Relaxed structures from a DFT study of an O dangling bond (backed by one Si) near the interface of amorphous SiO2 on monolayer MoS2

They can include metastable forms and reference structures, such as a clean host or a free molecule. Learned potentials proposed many of the starting structures, and made any amorphous part.

A periodic cell (H7Mo16O86S32Si41, charge -1), relaxed in r2SCAN+rVV10:
182
Lattice="12.6898 0 0 0 10.9897 0 0 0 22.2049" pbc="T T T"
S 5.632 2.744 1.603
S 8.808 2.739 1.598
S 11.978 2.745 1.598
S 2.457 2.75 1.604
S 0.874 5.5 1.606
S 4.042 5.492 1.607
S 7.219 5.486 1.6
S 10.395 5.495 1.599
S 2.461 8.242 1.635
S 5.631 8.242 1.604
S 8.811 8.246 1.603
S 11.969 8.233 1.614
S 0.872 10.985 1.61
S 4.041 10.988 1.608
S 7.215 10.986 1.604
S 10.39 10.978 1.601
Mo 7.227 7.322 3.148
Mo 0.874 1.831 3.159
Mo 4.046 1.833 3.158
Mo 7.221 1.829 3.158
Mo 10.392 1.823 3.155
Mo 2.457 4.579 3.164
Mo 5.631 4.574 3.158
Mo 8.813 4.571 3.152
Mo 11.975 4.581 3.154
Mo 0.864 7.323 3.174
Mo 4.051 7.318 3.166
Mo 10.387 7.321 3.166
Mo 2.459 10.08 3.174
Mo 5.63 10.076 3.163
Mo 8.801 10.065 3.16
Mo 11.974 10.064 3.163
S 0.865 0.003 4.726
S 4.047 0.011 4.721
S 7.218 0 4.719
S 2.458 2.745 4.719
S 5.634 2.745 4.717
S 8.812 2.742 4.716
S 11.976 2.753 4.695
S 0.865 5.489 4.727
S 4.048 5.488 4.722
S 7.226 5.49 4.709
S 10.388 5.489 4.717
S 2.459 8.24 4.726
S 5.647 8.231 4.704
S 8.798 8.233 4.719
S 11.966 8.238 4.734
S 10.382 10.976 4.706
H 4.847 8.539 7.082
O 10.921 1.502 7.215
H 10.883 0.597 7.543
O 4.605 9.386 7.467
O 10.919 4.083 7.654
O 10.882 6.79 7.672
H 10.251 7.981 7.691
O 9.703 8.934 7.706
O 0.552 2.763 7.872
O 7.204 9.848 7.983
Si 11.598 2.698 8.07
O 5.216 0.651 8.539
Si 10.775 5.489 8.52
Si 5.679 10.087 8.457
Si 8.453 9.024 8.672
O 3.055 2.189 8.775
Si 1.505 2.42 9.146
O 7.887 7.575 9.159
O 9.309 5.315 9.279
Si 4.51 1.81 9.402
O 5.484 3.09 9.392
O 6.583 5.378 9.455
O 11.384 2.38 9.674
O 11.97 5.297 9.659
O 0.909 1.018 9.774
Si 8 6.106 9.783
O 5.591 9.475 9.953
O 8.781 9.815 10.06
Si 5.502 4.471 10.222
O 4.002 5.066 10.203
O 1.301 3.597 10.259
O 1.659 6.178 10.384
O 11.204 10.841 10.393
Si 12.126 1.178 10.462
Si 0.546 5.006 10.579
O 3.855 7.596 10.58
O 4.353 1.453 10.977
Si 3.157 6.206 10.963
Si 9.697 10.71 10.989
O 9.072 1.229 11.097
Si 4.567 8.935 11.054
O 3.41 10.04 11.331
O 8.03 6.053 11.419
O 5.814 4.326 11.818
O 12.43 1.541 12.018
O 10.502 5.996 11.967
Si 3.72 0.459 12.072
O 9.112 3.656 12.176
O 0.171 5.073 12.186
Si 8.58 2.136 12.34
Si 9.099 5.283 12.335
O 6.954 2.117 12.395
O 5.435 8.706 12.413
O 0.69 10.112 12.486
O 9.732 10.099 12.506
O 2.366 1.133 12.634
O 3.142 6.012 12.589
O 12.451 7.658 12.721
Si 11.847 6.16 12.838
Si 0.828 0.699 12.865
Si 6.031 3.285 13.018
O 4.785 0.102 13.252
Si 0.645 8.799 13.42
Si 5.773 9.832 13.532
O 7.304 10.31 13.512
O 2.163 8.243 13.642
O 9.051 1.332 13.693
O 4.635 2.767 13.669
Si 8.859 10.696 13.744
O 8.853 5.58 13.903
Si 2.76 6.767 13.964
O 6.838 3.922 14.285
O 0.473 0.902 14.423
O 11.406 5.981 14.4
O 1.592 6.009 14.828
O 4.108 6.884 14.876
O 0.036 9.3 14.857
Si 9.907 6.033 15.03
O 5.489 9.176 14.976
O 9.368 10.087 15.139
Si 4.044 2.84 15.177
O 2.795 3.829 15.179
O 9.342 7.474 15.507
Si 0.266 10.75 15.55
O 3.554 1.393 15.7
Si 4.782 8.001 15.826
Si 6.745 3.692 15.884
Si 1.784 4.83 15.924
O 5.173 3.429 16.197
Si 9.259 8.908 16.232
O 7.587 2.373 16.349
O 9.921 5.005 16.282
O 0.486 3.959 16.412
O 1.61 10.708 16.445
O 11.74 0.249 16.453
O 7.351 4.932 16.747
O 3.628 8.691 16.732
Si 2.656 0.848 16.929
O 5.906 7.42 16.866
O 7.868 9.137 17.068
O 10.536 8.939 17.209
O 2.424 5.46 17.282
O 9.583 1.137 17.547
Si 8.826 4.928 17.471
O 1.867 2.067 17.637
Si 11.141 0.858 17.813
Si 8.334 2.117 17.777
Si 0.591 3.069 17.791
Si 6.665 8.425 17.915
O 3.626 0.108 17.985
Si 3.843 9.495 18.125
O 11.951 2.227 18.151
O 8.916 3.545 18.304
O 9.132 6.167 18.437
O 5.444 9.362 18.498
H 6.743 0.808 18.701
O 12.668 8.555 18.725
Si 11.145 9.114 18.695
O 7.307 1.561 18.894
Si 2.101 5.271 18.876
O 0.959 4.103 18.983
O 11.238 10.722 18.987
O 2.722 8.926 19.138
O 7.386 7.831 19.237
H 3.945 4.123 19.422
O 1.541 6.624 19.519
Si 8.865 7.246 19.616
Si 1.317 8.22 19.597
O 3.447 4.897 19.691
O 10.086 8.329 19.656
O 8.843 6.584 21.08
O 0.948 8.722 21.081
H 8.059 6.135 21.407
H 1.599 8.621 21.787

A periodic cell (H7Mo16O86S32Si41, net moment 1 μB), relaxed in r2SCAN+rVV10:
182
Lattice="12.6898 0 0 0 10.9897 0 0 0 22.2049" pbc="T T T"
S 0.859 0.01 1.684
S 4.021 0.016 1.684
S 7.19 0.013 1.676
S 10.372 0.001 1.669
S 2.441 2.767 1.683
S 5.611 2.761 1.681
S 8.787 2.756 1.679
S 11.96 2.761 1.677
S 0.857 5.514 1.687
S 4.024 5.509 1.689
S 7.199 5.496 1.679
S 10.375 5.504 1.676
S 11.957 8.245 1.683
S 2.446 8.257 1.711
S 5.607 8.257 1.675
S 8.789 8.253 1.669
Mo 0.855 1.843 3.233
Mo 4.025 1.849 3.236
Mo 7.201 1.844 3.233
Mo 10.372 1.831 3.227
Mo 2.44 4.594 3.244
Mo 5.611 4.589 3.237
Mo 8.792 4.587 3.236
Mo 11.956 4.598 3.237
Mo 0.848 7.339 3.248
Mo 4.034 7.337 3.244
Mo 7.203 7.338 3.217
Mo 10.37 7.333 3.234
Mo 2.443 10.095 3.249
Mo 5.608 10.089 3.236
Mo 8.777 10.077 3.222
Mo 11.958 10.078 3.229
S 0.846 0.015 4.795
S 4.03 0.025 4.796
S 7.199 0.012 4.785
S 8.794 2.75 4.787
S 2.439 2.759 4.795
S 5.615 2.759 4.793
S 11.957 2.759 4.76
S 0.851 5.507 4.801
S 4.03 5.506 4.798
S 7.202 5.511 4.782
S 10.372 5.517 4.784
S 8.775 8.247 4.776
S 2.444 8.258 4.801
S 5.63 8.251 4.779
S 11.948 8.254 4.796
S 10.36 10.981 4.763
O 10.957 1.416 7.218
O 10.884 6.701 7.532
H 4.6 8.401 7.465
O 4.577 9.361 7.496
H 10.855 0.545 7.616
O 10.906 4.013 7.61
H 10.186 8.096 7.606
O 9.686 8.982 7.673
O 0.556 2.733 7.833
O 7.192 9.84 7.965
Si 11.609 2.644 8.055
O 5.223 0.647 8.502
Si 10.779 5.425 8.459
Si 5.668 10.081 8.464
O 3.061 2.177 8.734
Si 8.433 9.03 8.67
Si 1.513 2.406 9.116
O 7.917 7.56 9.116
O 9.32 5.31 9.218
O 5.486 3.089 9.35
Si 4.515 1.808 9.373
O 6.595 5.37 9.41
O 11.989 5.309 9.576
O 11.393 2.367 9.658
Si 8.011 6.088 9.75
O 0.916 1.01 9.752
O 5.616 9.47 9.957
O 8.794 9.816 10.038
O 1.302 3.602 10.203
Si 5.509 4.468 10.188
O 4.015 5.076 10.155
O 1.673 6.182 10.326
O 11.21 10.833 10.376
Si 12.139 1.166 10.455
Si 0.557 5.015 10.524
O 3.868 7.603 10.54
O 4.357 1.452 10.944
Si 3.167 6.21 10.924
Si 9.704 10.71 10.982
O 9.081 1.226 11.075
Si 4.574 8.934 11.054
O 3.42 10.044 11.308
O 8.046 6.036 11.378
O 5.821 4.323 11.779
O 10.511 5.993 11.922
O 12.442 1.542 12.002
Si 3.729 0.464 12.052
O 0.174 5.082 12.123
O 9.128 3.651 12.151
Si 8.587 2.134 12.322
Si 9.114 5.277 12.312
O 6.963 2.12 12.365
O 5.432 8.698 12.412
O 3.148 6.014 12.545
O 0.7 10.116 12.459
O 9.728 10.091 12.491
O 2.375 1.139 12.612
O 12.458 7.662 12.677
Si 11.855 6.164 12.796
Si 0.84 0.699 12.853
Si 6.04 3.29 12.99
O 4.799 0.107 13.225
Si 0.652 8.798 13.389
Si 5.771 9.831 13.53
O 7.307 10.297 13.512
O 4.647 2.771 13.64
O 2.17 8.238 13.603
O 9.054 1.327 13.671
Si 8.86 10.692 13.736
O 8.868 5.587 13.874
Si 2.764 6.762 13.928
O 6.851 3.934 14.25
O 0.478 0.897 14.408
O 11.419 5.979 14.357
O 1.593 5.995 14.777
O 4.109 6.879 14.842
O 0.045 9.292 14.827
Si 9.926 6.038 15.002
O 5.461 9.187 14.972
O 2.804 3.823 15.149
O 9.384 10.091 15.128
Si 4.06 2.843 15.152
O 9.365 7.48 15.477
Si 0.285 10.736 15.53
O 3.583 1.393 15.679
Si 4.773 7.989 15.809
Si 6.762 3.703 15.851
Si 1.787 4.823 15.883
O 5.188 3.446 16.166
Si 9.269 8.907 16.216
O 7.6 2.379 16.309
O 9.944 5.016 16.258
O 0.495 3.95 16.378
O 1.644 10.691 16.4
O 11.771 0.224 16.452
O 7.375 4.938 16.717
O 3.617 8.655 16.732
O 5.91 7.409 16.834
Si 2.677 0.838 16.897
O 7.871 9.127 17.041
O 2.425 5.47 17.235
O 10.537 8.93 17.207
Si 8.848 4.926 17.446
O 9.6 1.136 17.5
O 1.875 2.051 17.601
Si 8.35 2.114 17.733
Si 11.153 0.856 17.792
Si 0.605 3.061 17.758
Si 6.667 8.412 17.885
O 3.639 0.093 17.958
O 11.964 2.225 18.13
Si 3.845 9.481 18.11
O 8.934 3.538 18.27
O 9.154 6.15 18.435
O 5.446 9.341 18.479
H 6.736 0.822 18.635
O 12.665 8.562 18.745
Si 11.141 9.12 18.692
O 7.324 1.551 18.85
Si 2.114 5.274 18.828
O 0.982 4.097 18.947
O 11.229 10.728 18.979
O 2.723 8.933 19.141
O 7.391 7.813 19.204
H 4.028 4.211 19.268
O 1.546 6.617 19.491
O 3.474 4.907 19.628
Si 8.872 7.243 19.595
Si 1.324 8.211 19.589
O 10.083 8.334 19.657
O 8.826 6.601 21.077
O 0.976 8.678 21.098
H 8.077 6.045 21.306
H 1.676 8.616 21.758

A periodic cell (H7Mo16O86S32Si41, charge -1), relaxed in HSE06+D3(BJ):
182
Lattice="12.6898 0 0 0 10.9897 0 0 0 22.2049" pbc="T T T"
S 0.838 0.02 1.628
S 4.007 0.024 1.627
S 7.181 0.021 1.623
S 10.356 0.012 1.619
S 2.423 2.774 1.623
S 5.599 2.768 1.623
S 8.774 2.763 1.619
S 11.944 2.769 1.617
S 0.839 5.523 1.624
S 4.009 5.514 1.625
S 7.186 5.509 1.62
S 10.362 5.518 1.619
S 5.597 8.265 1.624
S 8.778 8.27 1.622
S 11.935 8.257 1.63
S 2.426 8.265 1.652
Mo 7.195 7.345 3.148
Mo 10.358 1.848 3.155
Mo 0.84 1.854 3.158
Mo 4.012 1.857 3.158
Mo 7.188 1.853 3.159
Mo 2.423 4.603 3.163
Mo 5.598 4.599 3.159
Mo 8.78 4.595 3.153
Mo 11.942 4.605 3.154
Mo 0.829 7.346 3.17
Mo 4.015 7.341 3.163
Mo 10.354 7.345 3.164
Mo 2.425 10.104 3.171
Mo 5.596 10.101 3.162
Mo 8.767 10.089 3.158
Mo 11.941 10.088 3.16
S 0.831 0.026 4.704
S 4.011 0.035 4.698
S 7.185 0.024 4.698
S 10.349 0.01 4.684
S 2.423 2.769 4.699
S 5.6 2.769 4.698
S 8.778 2.766 4.696
S 11.943 2.778 4.674
S 0.831 5.513 4.705
S 4.013 5.512 4.701
S 7.194 5.514 4.69
S 10.355 5.513 4.696
S 2.424 8.264 4.702
S 5.613 8.254 4.679
S 8.766 8.257 4.696
S 11.933 8.262 4.709
H 4.888 8.648 6.921
O 10.926 1.513 7.187
O 4.594 9.411 7.422
H 10.883 0.612 7.51
O 10.928 4.083 7.656
O 10.903 6.789 7.676
H 10.223 7.991 7.685
O 9.664 8.907 7.691
O 0.554 2.755 7.859
O 7.181 9.821 7.97
Si 11.603 2.696 8.055
Si 5.658 10.087 8.431
O 5.221 0.655 8.541
Si 10.788 5.491 8.516
Si 8.428 9.012 8.671
O 3.053 2.181 8.775
Si 1.501 2.409 9.134
O 7.884 7.573 9.199
O 9.319 5.324 9.27
Si 4.506 1.806 9.404
O 5.476 3.085 9.407
O 6.604 5.354 9.471
O 0.904 1.004 9.749
O 11.387 2.358 9.652
O 11.976 5.291 9.659
Si 8.012 6.095 9.795
O 5.548 9.458 9.913
O 8.771 9.845 10.026
O 1.292 3.582 10.246
Si 5.513 4.462 10.239
O 4.024 5.072 10.217
Si 12.128 1.162 10.444
O 1.672 6.154 10.38
O 11.195 10.835 10.394
Si 0.55 4.995 10.572
O 3.845 7.589 10.618
O 4.343 1.438 10.973
Si 3.16 6.192 10.976
Si 4.566 8.932 11.05
Si 9.684 10.713 10.976
O 9.07 1.232 11.101
O 3.412 10.03 11.344
O 8.048 6.026 11.429
O 5.818 4.313 11.833
O 12.445 1.52 11.997
O 10.513 5.99 11.972
Si 3.72 0.45 12.074
O 9.145 3.646 12.198
O 0.177 5.069 12.177
Si 9.12 5.271 12.347
O 6.981 2.132 12.43
Si 8.602 2.134 12.354
O 5.474 8.73 12.383
O 0.705 10.095 12.49
O 9.701 10.082 12.482
O 2.368 1.117 12.641
O 3.13 5.986 12.597
O 12.45 7.652 12.726
Si 11.857 6.152 12.834
Si 0.831 0.683 12.856
Si 6.052 3.295 13.044
O 4.789 0.102 13.247
Si 0.651 8.784 13.424
Si 5.779 9.838 13.523
O 7.304 10.321 13.541
O 9.08 1.314 13.69
O 4.668 2.769 13.706
O 2.155 8.208 13.652
Si 8.865 10.685 13.737
O 8.879 5.574 13.912
Si 2.76 6.739 13.971
O 6.853 3.946 14.305
O 0.453 0.893 14.405
O 11.426 5.968 14.396
O 1.614 5.975 14.852
O 4.117 6.868 14.862
O 0.053 9.294 14.857
Si 9.935 6.027 15.033
O 5.472 9.165 14.951
O 9.392 10.065 15.119
Si 4.088 2.841 15.215
O 2.829 3.812 15.223
O 9.377 7.466 15.508
Si 0.293 10.744 15.537
O 3.621 1.395 15.748
Si 4.789 7.986 15.806
Si 6.779 3.703 15.9
Si 1.81 4.807 15.954
O 5.214 3.442 16.226
Si 9.275 8.9 16.222
O 7.619 2.38 16.347
O 9.955 5.011 16.292
O 0.521 3.929 16.441
O 1.661 10.707 16.387
O 11.796 0.229 16.479
O 3.641 8.661 16.725
O 7.394 4.93 16.769
O 5.924 7.408 16.829
Si 2.691 0.826 16.935
O 7.875 9.125 17.038
O 10.535 8.94 17.217
O 2.436 5.445 17.311
O 9.622 1.132 17.52
Si 8.87 4.916 17.485
O 1.887 2.023 17.655
Si 11.171 0.844 17.82
Si 8.375 2.107 17.763
Si 0.625 3.037 17.814
Si 6.679 8.403 17.885
O 3.629 0.06 17.998
Si 3.853 9.45 18.121
O 11.982 2.205 18.173
O 8.963 3.525 18.299
O 9.178 6.128 18.477
O 5.454 9.32 18.485
H 6.788 0.796 18.685
O 12.671 8.549 18.736
Si 11.149 9.105 18.699
O 7.357 1.541 18.88
Si 2.109 5.258 18.9
O 1 4.062 19.009
O 11.239 10.71 18.995
O 2.731 8.871 19.126
O 7.409 7.803 19.194
H 3.974 4.16 19.464
O 1.511 6.599 19.529
Si 8.879 7.234 19.618
Si 1.318 8.197 19.601
O 3.459 4.922 19.723
O 10.094 8.319 19.657
O 8.823 6.611 21.095
O 0.975 8.712 21.082
H 8.039 6.162 21.414
H 1.619 8.59 21.788

A periodic cell (H7Mo16O86S32Si41, net moment 1 μB), relaxed in HSE06+D3(BJ):
182
Lattice="12.6898 0 0 0 10.9897 0 0 0 22.2049" pbc="T T T"
S 5.566 2.746 1.748
S 8.74 2.736 1.74
S 11.917 2.741 1.736
S 2.398 2.752 1.748
S 0.816 5.499 1.748
S 7.151 5.481 1.74
S 10.328 5.489 1.733
S 5.561 8.244 1.741
S 8.743 8.238 1.733
S 11.914 8.231 1.746
S 7.144 10.986 1.743
S 10.328 10.971 1.735
S 3.977 0.002 1.751
S 3.98 5.495 1.753
S 2.402 8.243 1.774
S 0.815 10.983 1.75
Mo 0.812 1.828 3.276
Mo 3.981 1.835 3.282
Mo 7.155 1.829 3.277
Mo 10.328 1.816 3.267
Mo 2.394 4.58 3.287
Mo 5.566 4.575 3.282
Mo 8.747 4.569 3.27
Mo 11.911 4.581 3.269
Mo 0.802 7.323 3.29
Mo 3.988 7.323 3.288
Mo 7.158 7.322 3.259
Mo 10.324 7.316 3.274
Mo 2.398 10.08 3.294
Mo 5.564 10.074 3.283
Mo 8.733 10.06 3.268
Mo 11.913 10.061 3.276
S 0.802 0.001 4.819
S 3.985 0.011 4.82
S 2.394 2.745 4.818
S 5.571 2.745 4.818
S 8.75 2.737 4.806
S 11.912 2.748 4.774
S 0.8 5.489 4.82
S 3.985 5.491 4.823
S 7.162 5.494 4.803
S 10.326 5.492 4.798
S 2.397 8.242 4.823
S 5.587 8.234 4.802
S 8.732 8.228 4.795
S 11.901 8.233 4.817
S 7.155 10.987 4.808
S 10.316 10.969 4.787
O 10.941 1.465 7.21
O 10.888 6.755 7.53
H 4.516 8.407 7.539
O 4.55 9.362 7.491
H 10.816 0.612 7.63
O 10.921 4.062 7.604
H 10.185 8.014 7.601
O 9.64 8.911 7.624
O 0.552 2.753 7.807
O 7.165 9.817 7.934
Si 11.607 2.69 8.042
Si 10.799 5.492 8.439
Si 5.654 10.087 8.44
O 5.221 0.657 8.462
Si 8.418 9.016 8.636
O 3.056 2.184 8.702
Si 1.51 2.423 9.084
O 9.343 5.35 9.209
O 7.888 7.574 9.159
Si 4.507 1.808 9.342
O 5.479 3.085 9.34
O 6.629 5.342 9.409
O 11.402 2.389 9.64
O 12.011 5.337 9.556
O 0.913 1.028 9.714
Si 8.027 6.093 9.754
O 5.6 9.499 9.937
O 8.8 9.858 9.965
O 4.046 5.091 10.14
O 1.31 3.618 10.168
Si 5.527 4.46 10.18
O 1.705 6.188 10.3
Si 12.144 1.184 10.427
O 11.207 10.86 10.355
Si 0.574 5.036 10.493
O 3.895 7.606 10.534
O 4.34 1.43 10.903
Si 3.191 6.215 10.908
Si 9.695 10.726 10.94
Si 4.588 8.941 11.043
O 9.073 1.24 11.055
O 3.421 10.029 11.314
O 8.062 6.017 11.382
O 5.822 4.311 11.771
O 10.526 5.991 11.913
Si 3.731 0.458 12.029
O 12.464 1.544 11.972
O 0.197 5.106 12.092
O 9.162 3.648 12.158
Si 8.611 2.139 12.316
Si 9.138 5.272 12.309
O 6.991 2.141 12.386
O 5.468 8.72 12.386
O 0.713 10.116 12.447
O 9.699 10.083 12.437
O 3.161 6.016 12.525
O 2.385 1.131 12.599
O 12.449 7.676 12.666
Si 0.849 0.699 12.829
Si 11.871 6.171 12.773
Si 6.064 3.308 12.997
O 4.814 0.12 13.191
Si 0.658 8.799 13.373
Si 5.781 9.849 13.509
O 7.313 10.312 13.525
O 9.088 1.314 13.646
O 2.162 8.218 13.588
O 4.684 2.781 13.661
Si 8.874 10.685 13.704
O 8.905 5.584 13.872
Si 2.774 6.753 13.908
O 6.865 3.975 14.248
O 11.45 5.974 14.335
O 0.471 0.904 14.376
O 1.625 5.971 14.766
O 4.12 6.887 14.812
O 0.07 9.301 14.812
O 5.442 9.204 14.942
Si 9.965 6.04 14.989
O 9.419 10.075 15.083
Si 4.111 2.855 15.174
O 2.843 3.813 15.174
O 9.412 7.48 15.461
Si 0.321 10.745 15.501
O 3.662 1.406 15.716
Si 6.8 3.733 15.845
Si 4.781 7.996 15.776
Si 1.816 4.815 15.883
O 5.234 3.476 16.177
Si 9.297 8.909 16.185
O 7.636 2.404 16.284
O 9.989 5.035 16.256
O 1.701 10.704 16.33
O 0.532 3.936 16.381
O 11.833 0.218 16.459
O 7.424 4.953 16.718
O 3.632 8.639 16.717
O 5.932 7.416 16.781
Si 2.717 0.831 16.889
O 7.89 9.126 16.992
O 2.436 5.477 17.232
O 10.548 8.944 17.196
O 9.645 1.151 17.448
Si 8.897 4.93 17.442
O 1.898 2.025 17.598
Si 8.394 2.12 17.696
Si 11.187 0.86 17.776
Si 0.643 3.046 17.755
Si 6.689 8.41 17.835
O 3.644 0.063 17.962
O 11.999 2.221 18.129
Si 3.861 9.454 18.096
O 8.979 3.533 18.248
O 5.465 9.321 18.448
O 9.2 6.127 18.46
H 6.778 0.827 18.582
Si 11.152 9.13 18.679
O 7.377 1.539 18.809
Si 2.127 5.279 18.821
O 12.677 8.584 18.753
O 1.028 4.078 18.945
O 11.229 10.737 18.967
O 7.42 7.805 19.145
O 2.743 8.896 19.125
H 4.087 4.304 19.231
O 1.521 6.607 19.477
O 3.496 4.949 19.619
Si 8.89 7.249 19.578
Si 1.334 8.204 19.583
O 10.097 8.34 19.64
O 8.809 6.647 21.075
O 1.018 8.664 21.099
H 8.059 6.093 21.294
H 1.712 8.564 21.754
